Relaxed structures: InAs/In0.5625Al0.4375As0.375Sb0.625 on GaSb(001)

Each layer is strained to the substrate's lattice, and an alloy is one quasirandom cell.

A superlattice of the two layers (Al9As31In39Sb17), relaxed in r2SCAN:
96
Lattice="8.6394 0 0 0 8.6394 0 0 0 36.9825" pbc="T T T"
In 4.291 4.354 0.829
In 0.035 4.354 0.881
In 0.006 8.614 0.868
In 4.326 8.613 0.86
As 6.469 4.347 2.327
As 2.177 4.331 2.393
As 2.168 8.635 2.371
As 6.482 8.619 2.364
In 6.477 2.172 3.832
In 2.168 2.156 3.872
In 2.167 6.49 3.89
In 6.477 6.473 3.882
As 4.333 2.162 5.363
As 8.633 2.164 5.35
As 0 6.479 5.376
As 4.324 6.481 5.387
In 4.326 0.008 6.874
In 8.638 0.008 6.863
In 0.002 4.315 6.867
In 4.323 4.315 6.877
As 2.158 0.003 8.368
As 6.486 0.002 8.37
As 2.158 4.317 8.373
As 6.487 4.317 8.372
In 2.157 2.158 9.875
In 6.486 2.158 9.869
In 2.157 6.48 9.873
In 6.487 6.481 9.867
As 4.325 2.159 11.361
As 8.638 2.151 11.379
As 4.327 6.476 11.365
As 8.637 6.484 11.383
In 4.327 0 12.858
In 8.637 0.001 12.897
In 4.335 4.314 12.865
In 8.628 4.314 12.872
As 2.164 4.312 14.342
As 6.463 0.007 14.391
As 6.48 4.304 14.393
As 2.181 8.638 14.37
In 2.177 6.463 15.845
In 2.179 2.168 15.855
In 6.462 2.151 15.922
In 6.463 6.478 15.876
As 0.014 6.488 17.33
As 0.032 2.133 17.367
As 4.288 2.221 17.435
As 4.306 6.402 17.394
Al 4.295 4.328 18.73
In 0.027 4.325 18.821
In 0.08 8.613 18.879
In 4.256 8.612 18.879
Sb 6.357 4.325 20.355
Sb 2.289 4.408 20.429
Sb 6.484 0.001 20.518
As 2.173 8.536 20.476
In 2.208 2.064 21.95
Al 2.207 6.582 21.959
In 6.405 2.224 22.152
In 6.415 6.424 22.16
Sb 0.145 6.409 23.594
Sb 0.06 2.239 23.675
Sb 4.151 6.524 23.77
Sb 4.227 2.125 23.856
Al 0.183 4.343 25.219
Al 4.12 4.342 25.281
In 0.038 8.622 25.278
Al 4.26 8.623 25.405
Sb 6.499 4.335 26.525
As 6.401 8.631 26.648
As 2.118 4.324 26.762
As 2.215 8.638 26.83
Al 2.09 2.167 28.1
Al 2.091 6.474 28.099
In 6.53 2.101 28.2
In 6.537 6.544 28.207
As 0.141 2.12 29.584
As 0.14 6.512 29.571
Sb 4.18 2.217 29.723
Sb 4.191 6.412 29.7
In 0.087 4.324 31.048
In 0.168 8.624 31.16
Al 4.265 4.327 31.28
In 4.173 8.62 31.373
Sb 6.469 4.325 32.69
Sb 6.546 0.007 32.786
Sb 2.191 4.407 32.882
As 2.102 8.553 32.966
In 2.138 2.088 34.44
Al 2.141 6.575 34.419
In 6.498 2.195 34.465
In 6.503 6.458 34.467
Sb 4.224 6.502 36.043
Sb 4.314 2.149 36.147
Sb 0.105 6.478 36.085
Sb 0.006 2.172 36.187
